Relaxed surfaces of Hf7TiO16 (P1)

Miller indices refer to the conventional cell with roughly a = 7.1 Å, b = 7.2 Å, c = 7.3 Å, alpha = 118.8°, beta = 119.1°, gamma = 90.6°. A slab's termination, or an adsorbate's site, needn't be the most stable one. Unless it was free, the lattice is the bulk crystal's, which may come from another functional.

A (010) slab (28 Hf, 64 O and 4 Ti atoms), relaxed in r2SCAN with the first 38 atoms held:
96
Lattice="7.2347 0 0 0.3534 12.3306 0 0 0 26.8257" pbc="T T F"
O 7.012 4.236 11.322
O 3.571 10.401 11.322
O 5.103 0.763 11.651
O 1.663 6.928 11.651
Hf 6.943 2.135 12.074
Hf 3.502 8.3 12.074
Hf 3.434 1.982 12.153
Hf 7.228 8.147 12.153
O 3.015 4.195 12.299
Hf 5.083 5.024 12.333
O 6.809 10.36 12.299
Hf 1.643 11.189 12.333
Ti 1.373 5.029 12.352
Ti 5.167 11.194 12.352
O 5.22 3.007 12.918
O 6.741 6.148 12.892
O 1.779 9.173 12.918
O 3.301 12.314 12.892
O 0.244 0.503 13.137
O 4.038 6.668 13.137
O 0.754 3.416 13.413
O 4.548 9.581 13.413
O 1.653 5.845 14.137
O 5.447 12.011 14.137
O 3.113 2.127 14.233
O 6.907 8.292 14.233
O 5.111 4.913 14.575
O 1.67 11.079 14.575
Hf 6.924 6.157 14.995
Hf 3.483 12.322 14.995
Hf 3.449 6.122 15.135
Hf 7.243 12.288 15.135
O 6.56 2.044 15.229
Hf 4.777 2.964 15.206
O 3.12 8.209 15.229
Hf 1.337 9.129 15.206
Hf 1.292 2.882 15.318
Hf 5.087 9.047 15.318
O 0.903 8.456 7.949
O 6.805 0.115 8.323
O 3.446 6.306 8.337
O 5.419 3.955 8.35
O 2.109 10.778 8.419
O 1.606 2.868 8.533
O 5.325 9.103 8.464
Hf 7.49 10.136 8.875
O 3.356 0.257 9.005
Hf 3.562 4.215 9.13
O 6.876 6.244 9.096
Hf 1.329 0.856 9.214
Hf 5.052 7.192 9.232
Hf 7.243 4.068 9.256
Hf 1.586 7.177 9.271
Hf 3.859 10.314 9.281
Hf 5.238 0.765 9.522
O 1.772 5.064 9.884
O 6.779 2.078 10.007
O 3.261 8.325 9.964
O 5.657 11.128 10.025
O 4.064 2.604 10.269
O 0.644 8.87 10.373
O 4.548 5.469 10.492
O 1.107 11.723 10.546
O 1.669 1.779 11.24
O 5.429 7.947 11.215
O 2.978 4.048 15.915
O 5.265 7.061 15.914
O 6.7 10.273 15.856
O 1.497 0.902 15.992
O 0.194 4.52 16.109
O 3.92 10.691 16.136
O 0.787 7.391 16.348
O 4.273 1.145 16.377
O 5.132 3.639 17.224
O 3.146 6.233 17.172
O 1.58 9.877 17.17
O 7.129 12.313 17.337
O 1.402 2.865 17.557
O 5.16 9.002 17.584
Ti 0.977 1.025 17.963
Hf 6.969 4.169 18.043
Hf 3.396 10.196 18.04
Hf 6.773 10.191 17.957
Hf 3.18 4.123 18.097
O 6.472 6.199 18.229
Ti 4.57 6.92 18.176
Hf 4.932 1.125 18.269
Hf 1.214 7.176 18.272
O 2.395 12.068 18.59
O 5.133 11.415 18.723
O 6.696 2.039 18.844
O 1.444 5.138 18.818
O 3.113 8.219 18.788
O 3.629 2.368 19.019
O 7.463 8.728 19.082
O 4.236 5.509 19.228

A (010) slab (14 Hf, 32 O and 2 Ti atoms), relaxed in r2SCAN with the first 21 atoms held:
48
Lattice="7.0603 0 0 3.5256 6.3175 0 0 0 26.1014" pbc="T T F"
O 8.881 4.828 10.927
Hf 5.054 0.786 11.349
Hf 7.003 3.965 11.429
Hf 1.625 0.57 11.608
Ti 3.338 3.65 11.627
O 4.867 4.677 11.575
O 1.451 2.565 12.168
O 6.978 6.024 12.194
O 6.74 0.458 12.413
O 4.445 2.323 12.689
O 2.761 4.292 13.413
O 6.72 3.755 13.509
O 1.735 0.539 13.851
Hf 1.532 2.729 14.27
Hf 3.395 5.995 14.411
O 4.947 0.407 14.505
Hf 6.8 5.616 14.482
Hf 5.174 2.533 14.593
O 7.002 1.728 15.137
O 4.934 4.552 15.151
O 3.195 2.403 15.382
O 2.692 0.332 7.534
O 10.258 6.012 7.622
O 5.216 2.772 7.733
O 8.499 2.847 8.185
Hf 5.114 5.205 8.371
Hf 6.766 1.649 8.524
Hf 3.446 1.938 8.515
Hf 8.865 4.859 8.8
O 4.976 0.559 9.228
O 3.557 3.993 9.262
O 6.799 4.697 9.387
O 1.019 0.349 9.673
O 6.33 2.291 10.422
O 3.208 1.817 10.533
O 8.078 4.284 15.55
O 10.208 5.778 16.405
O 6.292 6.268 16.379
O 5.259 2.55 16.793
Hf 3.41 1.705 17.328
Hf 5.005 4.722 17.363
Ti 6.78 1.015 17.511
O 1.289 2.31 17.476
Hf 8.497 4.474 17.532
O 4.969 0.383 18.077
O 3.306 3.691 18.093
O 6.7 4.4 18.312
O 4.286 6.313 18.515

A (10-1) slab (28 Hf, 64 O and 4 Ti atoms), relaxed in r2SCAN with the first 40 atoms held:
96
Lattice="7.2392 0 0 -0.2443 12.4131 0 0 0 26.7398" pbc="T T F"
Hf 1.967 3.11 11.471
Hf 5.464 9.317 11.471
O 3.735 1.904 11.56
Hf 0.052 6.097 11.564
O -0.006 8.11 11.56
Hf 3.55 12.303 11.564
Hf 5.362 3.265 11.682
Hf 1.62 9.471 11.682
Hf 0.009 0.003 11.799
Hf 3.507 6.21 11.799
O 5.465 5.313 12.178
O 1.723 11.52 12.178
O 1.698 5.182 12.504
O 5.195 11.389 12.504
O 6.458 1.813 12.575
O 2.716 8.019 12.575
O 1.816 2.48 13.37
O 5.313 8.687 13.37
O 4.598 3.524 13.692
O 0.856 9.73 13.692
O 3.454 0.228 13.829
O 6.951 6.434 13.829
O 3.671 6.062 13.915
O -0.071 12.269 13.915
O 7.138 4.059 14.396
Ti 5.44 5.167 14.415
O 3.396 10.266 14.396
Ti 1.698 11.373 14.415
Hf 0.072 2.02 14.52
Hf 3.569 8.227 14.52
Hf 1.538 5.402 14.594
Hf 5.035 11.608 14.594
Hf 3.421 2.152 14.707
Hf 6.918 8.359 14.707
O 5.432 1.253 15.091
O 1.69 7.46 15.091
O 1.667 1.136 15.501
O 2.647 3.99 15.52
O 5.165 7.343 15.501
O 6.145 10.196 15.52
O 1.841 10.402 7.511
O 4.648 11.773 7.826
O 3.503 1.995 7.931
O 4.802 5.345 7.927
O 7.196 2.127 7.999
O 1.485 5.319 7.981
O 0.019 7.94 8.014
O 3.317 7.705 8.161
O -0.002 12.096 8.476
Ti 5.848 0.648 8.551
Ti 1.672 7.035 8.624
Hf 0.209 9.988 8.618
Hf 1.771 1.16 8.73
Hf 3.732 3.85 8.677
Hf 5.311 7.221 8.693
Hf 3.395 10.334 8.733
Hf 0.014 4.039 8.885
O 5.363 9.378 8.956
O 1.846 3.197 9.331
O 5.408 3.167 9.546
O 6.654 5.933 9.629
O 2.695 12.1 9.616
O 1.691 9.168 9.666
O 5.624 0.369 10.347
O 1.924 6.525 10.396
O 1.174 1.297 10.719
O 4.721 7.455 10.665
O 3.536 4.349 10.796
O 7.019 10.525 10.787
O 3.636 10.142 10.924
O 0.09 3.906 10.985
O 1.459 10.778 16.081
O 5.239 4.703 16.167
O 4.082 11.868 16.424
O 0.876 5.634 16.611
O 7.006 2.457 16.716
O 3.387 8.673 16.665
O -0.123 8.265 16.803
O 3.46 2.041 16.854
Hf 1.796 7.585 17.261
O 6.974 0.021 17.424
Hf 5.244 1.125 17.461
Hf 1.447 1.38 17.467
Hf 3.41 4.155 17.472
Hf 5.165 7.648 17.513
Hf -0.034 10.423 17.454
Hf 6.804 4.411 17.605
O 3.332 6.264 17.813
Hf 3.332 10.846 17.925
O 1.625 3.411 18.247
O 5.327 9.581 18.231
O 5.082 3.319 18.343
O 1.759 12.059 18.323
O 6.137 6.132 18.402
O 1.574 9.334 18.368
O 4.349 12.328 18.853

A (01-1) slab (14 Hf, 32 O and 2 Ti atoms), relaxed in r2SCAN with the first 21 atoms held:
48
Lattice="7.0603 0 0 -3.4735 6.3606 0 0 0 25.9139" pbc="T T F"
O -0.021 0.048 10.758
Hf 3.388 4.131 11.222
Hf 5.212 0.91 11.345
O 3.267 0.121 11.538
Hf 1.58 1.231 11.45
Hf -0.017 4.337 11.549
O 1.848 5.175 12.144
O -0.221 2.328 12.181
O -2 4.518 12.261
O 2.845 2.567 12.541
O 0.971 0.552 13.373
O 5.038 1.125 13.407
O 0.055 4.417 13.722
Ti -0.135 2.027 14.215
Hf -1.773 5.219 14.27
Hf 1.646 5.592 14.333
Hf 3.53 2.328 14.435
O 3.309 4.438 14.44
O 3.247 0.318 15.007
O -1.652 3.113 15.052
O 1.393 2.455 15.151
O 3.428 2.396 7.488
O 0.812 4.545 7.474
O -2.013 5.235 7.559
O -0.302 2.018 8.073
Hf 1.718 2.945 8.386
Hf 4.999 3.247 8.362
Ti -0.122 5.769 8.424
Hf 0.063 0.022 8.65
O 3.241 4.382 9.119
O 4.922 0.131 9.171
O 1.863 0.887 9.158
O -0.734 4.532 9.616
O 4.609 2.573 10.272
O 1.474 3.129 10.405
O 6.385 0.621 15.405
O 1.154 4.924 16.211
O -2.072 5.447 16.26
O 3.497 2.38 16.576
Hf 1.693 3.185 17.197
Hf 3.322 0.064 17.251
Hf -1.966 3.703 17.3
Hf 6.863 0.336 17.393
O -0.291 2.481 17.373
O 1.669 1.139 17.946
O 3.24 4.498 18
O 5.035 0.579 18.095
O -0.709 4.872 18.333

A (100) slab (28 Hf, 64 O and 4 Ti atoms), relaxed in r2SCAN with the first 38 atoms held:
96
Lattice="7.2347 0 0 -0.3551 12.4774 0 0 0 26.6866" pbc="T T F"
O 2.141 0.826 11.484
Hf 3.784 6.03 11.54
Hf 0.309 6.152 11.462
O 5.58 7.065 11.484
Hf -0.011 12.269 11.54
Hf 3.749 12.391 11.462
Ti 2.42 2.778 11.688
Hf 5.944 2.798 11.687
Hf 2.15 9.037 11.687
Ti 5.86 9.017 11.688
O 4.016 4.007 12.111
O 0.221 10.246 12.111
O 5.917 0.708 12.507
O 0.778 3.095 12.462
O 2.122 6.947 12.507
O 4.218 9.333 12.462
O 7.018 5.612 13.343
O 3.223 11.851 13.343
O 3.04 2.287 13.555
O 6.479 8.526 13.555
O 4.294 5.982 13.716
O 0.499 12.221 13.716
O 5.808 2.886 13.785
O 2.013 9.125 13.785
Hf 4.085 3.965 14.342
Hf 0.29 10.204 14.342
O 2.153 4.88 14.424
O 5.593 11.119 14.424
Hf 0.359 3.938 14.512
Hf 3.799 10.177 14.512
Hf 6.251 0.732 14.556
Hf 2.456 6.971 14.556
Hf 2.501 0.652 14.669
Hf 5.941 6.891 14.669
O 0.68 1.921 15.038
O 4.12 8.16 15.038
O 4.468 1.004 15.435
O 0.673 7.242 15.435
O 6.747 9.955 7.675
O 2.257 0.81 7.793
O 2.631 6.485 7.751
O 3.9 10.099 7.95
O 6.062 0.739 8.018
O 4.804 3.408 7.965
O 5.51 7.012 8.002
O 0.383 3.71 8.135
Hf 3.652 8.028 8.497
Hf 0.542 1.689 8.569
Hf 3.951 1.752 8.639
O 1.755 9.046 8.586
Hf 5.811 4.997 8.711
Hf -0.165 8.26 8.725
Hf 2.125 11.071 8.706
Hf 5.56 11.162 8.73
Hf 2.019 4.931 8.872
O 0.371 6.16 9.193
O 3.69 12.27 9.267
O 2.386 2.818 9.531
O 0.349 11.839 9.479
O 4.037 5.335 9.625
O 5.547 9.088 9.765
O 7.105 1.676 10.432
O 3.201 7.765 10.408
O 4.406 1.849 10.71
O 6.329 4.51 10.672
O 2.522 10.744 10.714
O 0.482 8.138 10.818
O 5.437 11.344 10.834
O 1.909 4.957 10.925
O 5.925 4.834 15.451
O 2.071 11.029 15.481
O 3.68 3.431 16.24
O 6.94 9.655 16.178
O 3.156 6.276 16.381
O 6.897 0.085 16.458
O 4.207 10.151 16.618
O 2.32 0.704 16.746
O 0.659 3.922 16.68
O 5.77 6.937 16.769
Hf 0.719 1.959 17.253
Ti 6.431 5.135 17.324
Hf 4.12 1.732 17.429
Hf 0.29 8.063 17.44
Ti 2.377 11.129 17.405
Hf 4.01 7.963 17.466
Hf 5.924 10.922 17.46
O 2.153 8.944 17.577
Hf 2.999 4.918 17.825
O 6.077 2.078 17.898
O 0.563 6.137 18.138
O 3.899 12.146 18.106
O 4.988 4.617 18.207
O 0.782 11.177 18.205
O 2.46 2.755 18.352
O 5.872 8.967 18.364
O 3.444 6.645 18.794

A (001) slab (14 Hf, 32 O and 2 Ti atoms), relaxed in r2SCAN with the first 19 atoms held:
48
Lattice="7.0603 0 0 -0.0613 7.1239 0 0 0 25.2546" pbc="T T F"
O 4.594 0.117 10.606
O 0.919 3.722 10.615
Hf 1.528 1.753 11.144
Hf 5.067 5.262 11.16
Hf 5.16 1.848 11.468
Hf 1.648 5.421 11.503
O 3.214 2.453 12.009
O 6.73 6.003 12.051
O 6.987 1.852 12.511
O 3.477 5.423 12.475
O 5.27 3.692 12.744
O 1.83 0.134 12.797
O 1.421 4.161 13.218
O 4.876 0.587 13.283
Hf 7.012 0.069 13.793
Hf 3.404 3.676 13.771
Hf 6.809 3.524 14.125
Ti 3.347 0.058 14.166
O 2.771 1.898 14.628
O 1.497 7.063 7.641
O 5.302 3.464 7.739
O 4.991 0.106 7.834
O 1.395 3.676 7.985
Hf 6.885 0.023 8.583
Hf 3.525 3.555 8.606
Ti 6.889 3.6 8.838
Hf 3.182 7.117 8.763
O 2.91 1.881 9.401
O 6.413 5.395 9.397
O 6.806 1.728 9.691
O 3.236 5.232 9.678
O 4.939 3.445 10.225
O 1.44 7.038 10.24
O 6.559 5.482 14.814
O 3.22 5.407 14.888
O 6.627 1.706 15.022
O 4.875 3.552 15.537
O 1.408 0.002 15.568
O 4.536 0.115 15.92
O 1.06 3.655 15.869
Hf 1.591 1.832 16.522
Hf 4.384 5.351 16.616
Hf 0.858 5.462 16.639
Hf 5.196 1.834 16.654
O 3.33 2.081 17.436
O 6.931 1.667 17.604
O 2.652 5.413 17.561
O 6.17 5.394 17.553
